Relaxed structures: Cmc21 BaMgF4(010) on I-42d CuInS2(101)

3 cells of BaMgF4(010) on 2 of CuInS2(101), with [001] along [010]; the film is strained by +0.5% and −4.6% in the plane and +1.8% along its normal. The learned potential PET-MAD placed the film on the substrate, for up to three pairs of terminations. DFT then relaxed up to 6 Å on each side of the interface, with the rest of the substrate held and the rest of the film rigid, and the same atoms of each slab alone.

The interface (18 Ba, 20 Cu, 72 F, 20 In, 18 Mg and 40 S atoms), relaxed in r2SCAN+rVV10:
188
Lattice="5.4971 0 0 0 12.3887 0 0 0 60.48" pbc="T T F"
S 1.465 2.058 7.305
S 4.213 8.253 7.305
Cu 5.491 0.662 7.942
Cu 2.743 6.857 7.942
Cu 0.31 3.42 8.593
Cu 3.058 9.614 8.593
S 1.242 5.568 8.772
S 3.99 11.762 8.772
In 2.645 1.441 9.353
In 5.393 7.635 9.353
S 4.224 3.237 10.137
S 1.476 9.432 10.137
In 2.75 5.154 10.721
In 0.001 11.348 10.721
S 1.394 0.859 11.46
S 4.143 7.053 11.46
Cu 0.013 2.629 11.943
Cu 2.761 8.823 11.943
S 1.215 4.486 12.555
S 3.963 10.68 12.555
Cu 2.748 0.145 13.171
Cu 0 6.339 13.171
S 4.123 1.927 13.643
S 1.374 8.122 13.643
In 2.748 3.852 14.402
In 0 10.046 14.402
S 4.282 5.705 15.018
S 1.534 11.899 15.018
In 0 1.364 15.634
In 2.748 7.559 15.634
S 1.374 3.289 16.392
S 4.123 9.483 16.392
Cu 0 5.071 16.865
Cu 2.748 11.266 16.865
S 3.963 0.73 17.481
S 1.215 6.925 17.481
Cu 2.748 2.584 18.097
Cu 0 8.778 18.097
S 4.123 4.367 18.57
S 1.374 10.561 18.57
In 0 0.097 19.328
In 2.748 6.291 19.328
S 1.534 1.95 19.944
S 4.282 8.144 19.944
In 0 3.803 20.56
In 2.748 9.998 20.56
S 1.374 5.728 21.319
S 4.123 11.922 21.319
Cu 2.748 1.316 21.792
Cu 0 7.51 21.792
S 3.963 3.17 22.407
S 1.215 9.364 22.407
Cu 2.748 5.023 23.023
Cu 0 11.217 23.023
S 1.374 0.611 23.496
S 4.123 6.806 23.496
In 0 2.536 24.255
In 2.748 8.73 24.255
S 1.534 4.389 24.871
S 4.282 10.584 24.871
In 2.748 0.048 25.486
In 0 6.243 25.486
S 1.326 8.186 26.219
S 4.147 1.954 26.282
Cu 2.675 3.672 26.771
Cu 0.014 10.021 26.753
S 3.936 5.569 27.259
S 1.246 11.846 27.37
Cu 2.666 7.364 27.917
Cu 5.429 1.235 28.088
S 3.89 9.298 28.241
S 1.413 2.977 28.587
In 0.018 4.975 29.07
In 2.794 11.321 29.312
In 0.339 8.741 29.54
S 1.582 6.721 29.821
S 4.355 0.685 30.051
In 3.065 2.7 30.507
S 1.11 10.533 30.873
S 4.102 4.798 31.042
F 2.445 2.714 32.662
F 2.46 7.283 32.966
F 2.439 11.452 33.136
Ba 1.065 5.141 33.279
F 5.171 7.205 33.35
F 5.166 2.961 33.36
F 5.138 11.283 33.449
Ba 1.071 9.249 33.873
Ba 0.953 0.913 34.049
F 3.601 5.057 34.376
Mg 3.633 3.049 34.464
Mg 3.639 7.128 34.475
Mg 3.643 11.291 34.57
F 3.632 1.019 34.738
F 3.677 9.223 34.716
F 1.9 3.141 35.378
F 1.962 7.081 35.506
F 2.014 11.253 35.636
F 4.65 3.092 36.137
F 4.669 7.072 36.132
F 4.727 11.341 36.162
F 0.921 1.01 36.952
F 0.877 9.196 36.992
Mg 0.88 3.091 37.079
F 0.915 5.089 37.114
Mg 0.875 7.111 37.094
Mg 0.877 11.264 37.152
Ba 3.776 0.978 37.949
Ba 3.759 9.206 37.923
Ba 3.768 5.1 37.969
F 2.324 3.029 38.344
F 2.324 7.159 38.344
F 2.324 11.288 38.344
F 5.225 3.031 38.681
F 5.225 7.161 38.681
F 5.225 11.291 38.681
F 2.477 0.963 40.245
F 2.477 5.093 40.245
F 2.477 9.222 40.245
F 5.074 0.963 40.583
F 5.074 5.093 40.583
F 5.074 9.222 40.583
Ba 1.024 3.029 40.971
Ba 1.024 7.158 40.971
Ba 1.024 11.288 40.971
Mg 3.624 0.964 41.813
Mg 3.624 5.093 41.813
Mg 3.624 9.223 41.813
F 3.638 3.029 41.908
F 3.638 7.158 41.908
F 3.638 11.288 41.908
F 1.928 0.966 42.764
F 1.928 5.096 42.764
F 1.928 9.225 42.764
F 4.676 0.965 43.416
F 4.676 5.094 43.416
F 4.676 9.224 43.416
F 0.889 3.03 44.272
F 0.889 7.16 44.272
F 0.889 11.29 44.272
Mg 0.875 0.966 44.367
Mg 0.875 5.096 44.367
Mg 0.875 9.226 44.367
Ba 3.772 3.031 45.208
Ba 3.772 7.16 45.208
Ba 3.772 11.29 45.208
F 2.324 0.964 45.597
F 2.324 5.094 45.597
F 2.324 9.223 45.597
F 5.225 0.967 45.934
F 5.225 5.096 45.934
F 5.225 9.226 45.934
F 2.477 3.028 47.498
F 2.477 7.157 47.498
F 2.477 11.287 47.498
F 5.074 3.028 47.837
F 5.074 7.157 47.837
F 5.074 11.287 47.837
Ba 1.024 0.964 48.224
Ba 1.024 5.093 48.224
Ba 1.024 9.223 48.224
Mg 3.627 3.027 49.065
Mg 3.627 7.156 49.065
Mg 3.627 11.286 49.065
F 3.649 0.963 49.178
F 3.649 5.092 49.178
F 3.649 9.222 49.178
F 1.96 3.028 50.067
F 1.96 7.158 50.067
F 1.96 11.287 50.067
F 4.741 3.027 50.628
F 4.741 7.157 50.628
F 4.741 11.286 50.628
F 0.92 0.963 51.575
F 0.92 5.093 51.575
F 0.92 9.223 51.575
Mg 0.898 3.029 51.71
Mg 0.898 7.159 51.71
Mg 0.898 11.288 51.71
Ba 3.78 0.964 52.328
Ba 3.78 5.094 52.328
Ba 3.78 9.223 52.328
F 2.407 3.029 52.849
F 2.407 7.158 52.849
F 2.407 11.288 52.849
F 5.149 3.031 53.178
F 5.149 7.16 53.178
F 5.149 11.29 53.178

The strained slab of Cmc21 BaMgF4(010) alone (18 Ba, 72 F and 18 Mg atoms), relaxed in r2SCAN+rVV10:
108
Lattice="5.4971 0 0 0 12.3887 0 0 0 33.6" pbc="T T F"
F 2.39 3.022 6.72
F 2.391 7.153 6.718
F 2.39 11.283 6.719
F 5.146 3.022 7.043
F 5.146 7.152 7.042
F 5.145 11.283 7.042
Ba 1.021 0.958 7.565
Ba 1.022 5.088 7.559
Ba 1.021 9.218 7.558
Mg 3.636 3.023 8.178
Mg 3.636 7.152 8.178
Mg 3.636 11.282 8.178
F 3.664 0.958 8.33
F 3.664 5.088 8.327
F 3.664 9.217 8.326
F 1.993 3.024 9.27
F 1.992 7.152 9.268
F 1.994 11.28 9.27
F 4.704 3.022 9.823
F 4.704 7.152 9.823
F 4.705 11.281 9.822
F 0.894 0.958 10.712
F 0.894 5.087 10.713
F 0.894 9.216 10.714
Mg 0.871 3.023 10.826
Mg 0.871 7.152 10.825
Mg 0.871 11.281 10.826
Ba 3.759 0.957 11.643
Ba 3.759 5.087 11.643
Ba 3.759 9.216 11.643
F 2.319 3.021 12.054
F 2.319 7.151 12.054
F 2.319 11.28 12.054
F 5.22 3.024 12.391
F 5.22 7.153 12.391
F 5.22 11.283 12.391
F 2.472 0.955 13.955
F 2.472 5.085 13.955
F 2.472 9.214 13.955
F 5.069 0.955 14.293
F 5.069 5.085 14.293
F 5.069 9.214 14.293
Ba 1.019 3.021 14.68
Ba 1.019 7.15 14.68
Ba 1.019 11.28 14.68
Mg 3.619 0.956 15.523
Mg 3.619 5.085 15.523
Mg 3.619 9.215 15.523
F 3.633 3.021 15.618
F 3.633 7.15 15.618
F 3.633 11.28 15.618
F 1.924 0.958 16.473
F 1.924 5.088 16.473
F 1.924 9.217 16.473
F 4.672 0.957 17.125
F 4.672 5.087 17.125
F 4.672 9.216 17.125
F 0.884 3.023 17.982
F 0.884 7.152 17.982
F 0.884 11.282 17.982
Mg 0.87 0.959 18.076
Mg 0.87 5.088 18.076
Mg 0.87 9.218 18.076
Ba 3.767 3.023 18.918
Ba 3.767 7.153 18.918
Ba 3.767 11.282 18.918
F 2.319 0.956 19.307
F 2.319 5.086 19.307
F 2.319 9.216 19.307
F 5.22 0.959 19.644
F 5.22 5.088 19.644
F 5.22 9.218 19.644
F 2.472 3.02 21.208
F 2.472 7.15 21.208
F 2.472 11.279 21.208
F 5.069 3.02 21.546
F 5.069 7.149 21.546
F 5.069 11.279 21.546
Ba 1.019 0.956 21.934
Ba 1.019 5.085 21.934
Ba 1.019 9.215 21.934
Mg 3.623 3.019 22.774
Mg 3.623 7.148 22.774
Mg 3.623 11.278 22.774
F 3.644 0.955 22.887
F 3.644 5.084 22.887
F 3.644 9.214 22.887
F 1.955 3.02 23.776
F 1.955 7.15 23.776
F 1.955 11.28 23.776
F 4.736 3.019 24.338
F 4.736 7.149 24.338
F 4.736 11.278 24.338
F 0.915 0.956 25.285
F 0.915 5.085 25.285
F 0.915 9.215 25.285
Mg 0.893 3.022 25.42
Mg 0.893 7.151 25.42
Mg 0.893 11.281 25.42
Ba 3.775 0.956 26.038
Ba 3.775 5.086 26.038
Ba 3.775 9.215 26.038
F 2.402 3.021 26.559
F 2.402 7.151 26.559
F 2.402 11.28 26.559
F 5.144 3.023 26.888
F 5.144 7.152 26.888
F 5.144 11.282 26.888

The interface (18 Ba, 20 Cu, 72 F, 20 In, 18 Mg and 40 S atoms), relaxed in r2SCAN+rVV10:
188
Lattice="5.4971 0 0 0 12.3887 0 0 0 60.48" pbc="T T F"
S 1.353 5.666 7.202
S 4.101 11.86 7.202
S 4.359 3.288 8.403
S 1.611 9.483 8.403
In 3.139 1.217 8.487
In 0.39 7.411 8.487
In 2.766 5.019 9.067
In 0.017 11.214 9.067
S 1.266 0.827 9.985
S 4.014 7.021 9.985
Cu 5.394 2.672 10.342
Cu 2.646 8.867 10.342
S 1.237 4.461 10.986
S 3.985 10.655 10.986
Cu 2.767 0.115 11.589
Cu 0.018 6.309 11.589
S 4.109 1.922 12.098
S 1.361 8.117 12.098
In 2.748 3.852 12.846
In 0 10.046 12.846
S 4.282 5.705 13.462
S 1.534 11.899 13.462
In 0 1.364 14.078
In 2.748 7.559 14.078
S 1.374 3.289 14.837
S 4.123 9.483 14.837
Cu 0 5.071 15.309
Cu 2.748 11.266 15.309
S 3.963 0.73 15.925
S 1.215 6.925 15.925
Cu 2.748 2.584 16.541
Cu 0 8.778 16.541
S 4.123 4.367 17.014
S 1.374 10.561 17.014
In 0 0.097 17.773
In 2.748 6.291 17.773
S 1.534 1.95 18.388
S 4.282 8.144 18.388
In 0 3.803 19.004
In 2.748 9.998 19.004
S 1.374 5.728 19.763
S 4.123 11.922 19.763
Cu 2.748 1.316 20.236
Cu 0 7.51 20.236
S 3.963 3.17 20.851
S 1.215 9.364 20.851
Cu 2.748 5.023 21.467
Cu 0 11.217 21.467
S 1.374 0.611 21.94
S 4.123 6.806 21.94
In 0 2.536 22.699
In 2.748 8.73 22.699
S 1.534 4.389 23.315
S 4.282 10.584 23.315
In 2.748 0.048 23.93
In 0 6.243 23.93
S 4.123 1.972 24.689
S 1.374 8.167 24.689
Cu 2.748 3.755 25.162
Cu 0 9.95 25.162
S 3.963 5.609 25.778
S 1.215 11.803 25.778
Cu 0.022 1.285 26.384
Cu 2.734 7.452 26.394
S 4.102 9.243 26.82
S 1.403 3.052 26.898
In 5.468 4.928 27.636
In 2.754 11.162 27.62
S 4.221 0.704 28.197
S 1.48 6.819 28.212
In 5.412 8.667 28.864
In 2.641 2.489 29.001
S 1.168 10.748 29.52
S 4.12 4.425 29.701
Cu 3.082 6.452 29.702
Cu 0.256 0.481 29.754
Cu 2.661 9.48 30.319
Cu 0.091 3.254 30.814
S 4.121 8.047 30.826
S 1.562 1.676 31.027
F 5.369 3.44 33.029
F 5.385 11.493 33.028
F 5.396 7.273 33.234
F 2.617 11.488 33.42
F 2.621 3.348 33.478
F 2.607 7.389 33.505
Ba 3.972 1.199 33.668
Ba 4.024 9.445 33.91
Ba 3.951 5.372 34.15
Mg 1.093 11.548 34.548
F 1.108 1.223 34.554
Mg 1.089 3.265 34.583
Mg 1.118 7.406 34.657
F 1.132 9.478 34.743
F 1.114 5.315 34.877
F 4.904 3.17 35.598
F 4.91 11.588 35.594
F 4.979 7.463 35.732
F 2.136 3.214 36.241
F 2.13 11.587 36.219
F 2.192 7.404 36.257
F 3.869 5.317 37.066
F 3.846 9.501 37.118
F 3.861 1.201 37.188
Mg 3.832 3.224 37.213
Mg 3.829 11.56 37.2
Mg 3.837 7.436 37.251
Ba 1.231 5.332 38.046
Ba 1.221 9.482 38.042
Ba 1.225 1.204 38.068
F 5.28 3.274 38.453
F 5.28 7.404 38.453
F 5.28 11.533 38.453
F 2.684 3.276 38.79
F 2.684 7.406 38.79
F 2.684 11.536 38.79
F 5.433 1.208 40.354
F 5.433 5.338 40.354
F 5.433 9.467 40.354
F 2.534 1.208 40.692
F 2.534 5.338 40.692
F 2.534 9.467 40.692
Ba 3.98 3.274 41.079
Ba 3.98 7.403 41.079
Ba 3.98 11.533 41.079
Mg 1.083 1.209 41.922
Mg 1.083 5.338 41.922
Mg 1.083 9.468 41.922
F 1.097 3.274 42.017
F 1.097 7.403 42.017
F 1.097 11.533 42.017
F 4.885 1.211 42.872
F 4.885 5.341 42.872
F 4.885 9.47 42.872
F 2.136 1.21 43.525
F 2.136 5.339 43.525
F 2.136 9.469 43.525
F 3.845 3.276 44.381
F 3.845 7.405 44.381
F 3.845 11.535 44.381
Mg 3.831 1.212 44.475
Mg 3.831 5.341 44.475
Mg 3.831 9.471 44.475
Ba 1.232 3.276 45.317
Ba 1.232 7.405 45.317
Ba 1.232 11.535 45.317
F 5.28 1.209 45.706
F 5.28 5.339 45.706
F 5.28 9.468 45.706
F 2.684 1.212 46.043
F 2.684 5.341 46.043
F 2.684 9.471 46.043
F 5.433 3.273 47.607
F 5.433 7.403 47.607
F 5.433 11.532 47.607
F 2.534 3.273 47.945
F 2.534 7.402 47.945
F 2.534 11.532 47.945
Ba 3.98 1.209 48.333
Ba 3.98 5.338 48.333
Ba 3.98 9.468 48.333
Mg 1.087 3.272 49.173
Mg 1.087 7.401 49.173
Mg 1.087 11.531 49.173
F 1.108 1.208 49.286
F 1.108 5.337 49.286
F 1.108 9.467 49.286
F 4.916 3.273 50.175
F 4.916 7.403 50.175
F 4.916 11.532 50.175
F 2.2 3.272 50.737
F 2.2 7.401 50.737
F 2.2 11.531 50.737
F 3.876 1.208 51.684
F 3.876 5.338 51.684
F 3.876 9.467 51.684
Mg 3.854 3.274 51.819
Mg 3.854 7.404 51.819
Mg 3.854 11.533 51.819
Ba 1.239 1.209 52.437
Ba 1.239 5.339 52.437
Ba 1.239 9.468 52.437
F 5.363 3.274 52.958
F 5.363 7.403 52.958
F 5.363 11.533 52.958
F 2.608 3.276 53.287
F 2.608 7.405 53.287
F 2.608 11.535 53.287
